Relaxed structures: Fm-3m LiCl(100) on P-3m1 MgBe2N2(0001)

3 cells of LiCl(100) on 5 of MgBe2N2(0001), with [001] along [1-100]; the film is strained by +0.1% and −3.7% in the plane and +1.5% along its normal. The learned potential PET-MAD placed the film on the substrate, for up to three pairs of terminations. DFT then relaxed up to 6 Å on each side of the interface, with the rest of the substrate held and the rest of the film rigid, and the same atoms of each slab alone.

The interface (40 Be, 24 Cl, 24 Li, 20 Mg and 40 N atoms), relaxed in r2SCAN+rVV10:
148
Lattice="0 5.0874 0 -7.343 -2.5437 0 0 0 53.76" pbc="T T F"
Be -5.872 -1.695 7.09
Be -7.34 0.849 7.09
Be -4.403 0.849 7.09
Be -1.466 0.849 7.09
Be -2.935 3.392 7.09
N -7.341 -0.847 7.437
N -4.404 -0.847 7.437
N -5.872 1.696 7.437
N -2.935 1.696 7.437
N -1.466 4.24 7.437
Mg -7.338 -2.542 8.884
Mg -5.869 0.002 8.884
Mg -2.932 0.002 8.884
Mg -4.4 2.545 8.884
Mg -1.463 2.545 8.884
N -5.87 -1.695 10.286
N -7.339 0.849 10.286
N -4.402 0.849 10.286
N -1.465 0.849 10.286
N -2.933 3.393 10.286
Be -7.34 -0.846 10.757
Be -4.403 -0.846 10.757
Be -5.872 1.697 10.757
Be -2.934 1.697 10.757
Be -1.466 4.241 10.757
Be -5.874 -1.696 12.049
Be -4.406 0.848 12.049
Be -1.469 0.848 12.049
Be -2.937 3.392 12.049
Be 0 3.392 12.049
N -4.406 -0.848 12.528
N -5.874 1.696 12.528
N -2.937 1.696 12.528
N 0 1.696 12.528
N -1.469 4.239 12.528
Mg -5.874 0 13.925
Mg -2.937 0 13.925
Mg 0 0 13.925
Mg -4.406 2.544 13.925
Mg -1.469 2.544 13.925
N -5.874 -1.696 15.322
N -4.406 0.848 15.322
N -1.469 0.848 15.322
N -2.937 3.392 15.322
N 0 3.392 15.322
Be -4.406 -0.848 15.801
Be -5.874 1.696 15.801
Be -2.937 1.696 15.801
Be 0 1.696 15.801
Be -1.469 4.239 15.801
Be -5.874 -1.696 17.102
Be -4.406 0.848 17.102
Be -1.469 0.848 17.102
Be -2.937 3.392 17.102
Be 0 3.392 17.102
N -4.406 -0.848 17.582
N -5.874 1.696 17.582
N -2.937 1.696 17.582
N 0 1.696 17.582
N -1.469 4.239 17.582
Mg -5.874 0 18.978
Mg -2.937 0 18.978
Mg 0 0 18.978
Mg -4.406 2.544 18.978
Mg -1.469 2.544 18.978
N -5.874 -1.696 20.375
N -4.406 0.848 20.375
N -1.469 0.848 20.375
N -2.937 3.392 20.375
N 0 3.392 20.375
Be -4.406 -0.848 20.854
Be -5.874 1.696 20.854
Be -2.937 1.696 20.854
Be 0 1.696 20.854
Be -1.469 4.239 20.854
Be -7.341 0.85 22.149
Be -4.408 0.85 22.149
Be -1.467 0.845 22.145
Be -2.939 3.389 22.145
Be -5.874 -1.69 22.152
N -7.341 -0.847 22.629
N -4.408 -0.847 22.629
N -5.874 1.699 22.634
N -2.939 1.695 22.62
N -1.467 4.239 22.62
Mg -7.337 -2.541 24.039
Mg -2.94 -0.003 24.009
Mg -4.411 2.547 24.038
Mg -1.465 2.54 24.009
Mg -5.874 0.013 24.055
N -1.473 0.841 25.445
N -2.932 3.385 25.444
N -5.874 -1.675 25.533
N -4.395 0.855 25.489
N -0.009 3.399 25.491
Be -4.383 -0.84 25.839
Be -2.925 1.693 25.783
Be -0.023 1.704 25.841
Be -1.48 4.237 25.784
Be -5.873 1.706 25.892
Cl -5.862 1.705 28.685
Li -5.861 -0.866 28.76
Cl -3.418 -0.816 28.761
Cl -0.961 1.727 28.76
Li -3.435 1.707 28.891
Li -0.946 4.252 28.888
Cl -5.861 -0.82 31.341
Li -3.423 -0.812 31.299
Li -0.955 1.734 31.29
Li -5.862 1.722 31.353
Cl -3.416 1.73 31.354
Cl -0.963 4.273 31.353
Li -5.861 -0.808 33.915
Cl -3.413 -0.808 33.915
Cl -5.861 1.736 33.915
Li -3.413 1.736 33.915
Cl -0.965 1.736 33.915
Li -0.965 4.28 33.915
Cl -5.861 -0.808 36.495
Li -3.413 -0.808 36.495
Li -5.861 1.736 36.495
Cl -3.413 1.736 36.495
Li -0.965 1.736 36.495
Cl -0.965 4.28 36.495
Li -5.861 -0.808 39.075
Cl -3.413 -0.808 39.075
Cl -5.861 1.736 39.075
Li -3.413 1.736 39.075
Cl -0.965 1.736 39.075
Li -0.965 4.28 39.075
Cl -5.861 -0.808 41.656
Li -3.413 -0.808 41.656
Li -5.861 1.736 41.656
Cl -3.413 1.736 41.656
Li -0.965 1.736 41.656
Cl -0.965 4.28 41.656
Cl -3.413 -0.81 44.206
Cl -5.86 1.734 44.206
Cl -0.965 1.734 44.206
Li -5.856 -0.802 44.273
Li -3.408 1.742 44.273
Li -0.961 4.286 44.273
Li -3.412 -0.804 46.652
Li -5.86 1.739 46.652
Li -0.964 1.739 46.652
Cl -5.859 -0.809 46.838
Cl -3.412 1.734 46.838
Cl -0.964 4.278 46.838

The strained slab of Fm-3m LiCl(100) alone (24 Cl and 24 Li atoms), relaxed in r2SCAN+rVV10:
48
Lattice="0 5.0874 0 -7.343 -2.5437 0 0 0 32" pbc="T T F"
Cl -3.41 -0.786 6.947
Cl -5.858 1.755 6.944
Cl -0.964 1.754 6.944
Li -5.862 -0.782 7.14
Li -3.407 1.762 7.144
Li -0.967 4.308 7.142
Li -3.412 -0.783 9.491
Li -5.856 1.761 9.497
Li -0.963 1.763 9.498
Cl -5.859 -0.787 9.577
Cl -3.41 1.758 9.58
Cl -0.964 4.299 9.582
Li -5.859 -0.786 12.134
Cl -3.412 -0.786 12.134
Cl -5.859 1.757 12.134
Li -3.412 1.757 12.134
Cl -0.964 1.757 12.134
Li -0.964 4.301 12.134
Cl -5.859 -0.786 14.714
Li -3.412 -0.786 14.714
Li -5.859 1.757 14.714
Cl -3.412 1.757 14.714
Li -0.964 1.757 14.714
Cl -0.964 4.301 14.714
Li -5.859 -0.786 17.294
Cl -3.412 -0.786 17.294
Cl -5.859 1.757 17.294
Li -3.412 1.757 17.294
Cl -0.964 1.757 17.294
Li -0.964 4.301 17.294
Cl -5.859 -0.786 19.874
Li -3.412 -0.786 19.874
Li -5.859 1.757 19.874
Cl -3.412 1.757 19.874
Li -0.964 1.757 19.874
Cl -0.964 4.301 19.874
Cl -3.411 -0.788 22.424
Cl -5.859 1.755 22.424
Cl -0.964 1.755 22.424
Li -5.855 -0.78 22.491
Li -3.407 1.763 22.491
Li -0.96 4.307 22.491
Li -3.411 -0.783 24.87
Li -5.858 1.761 24.87
Li -0.963 1.761 24.87
Cl -5.858 -0.788 25.056
Cl -3.41 1.756 25.056
Cl -0.963 4.3 25.056
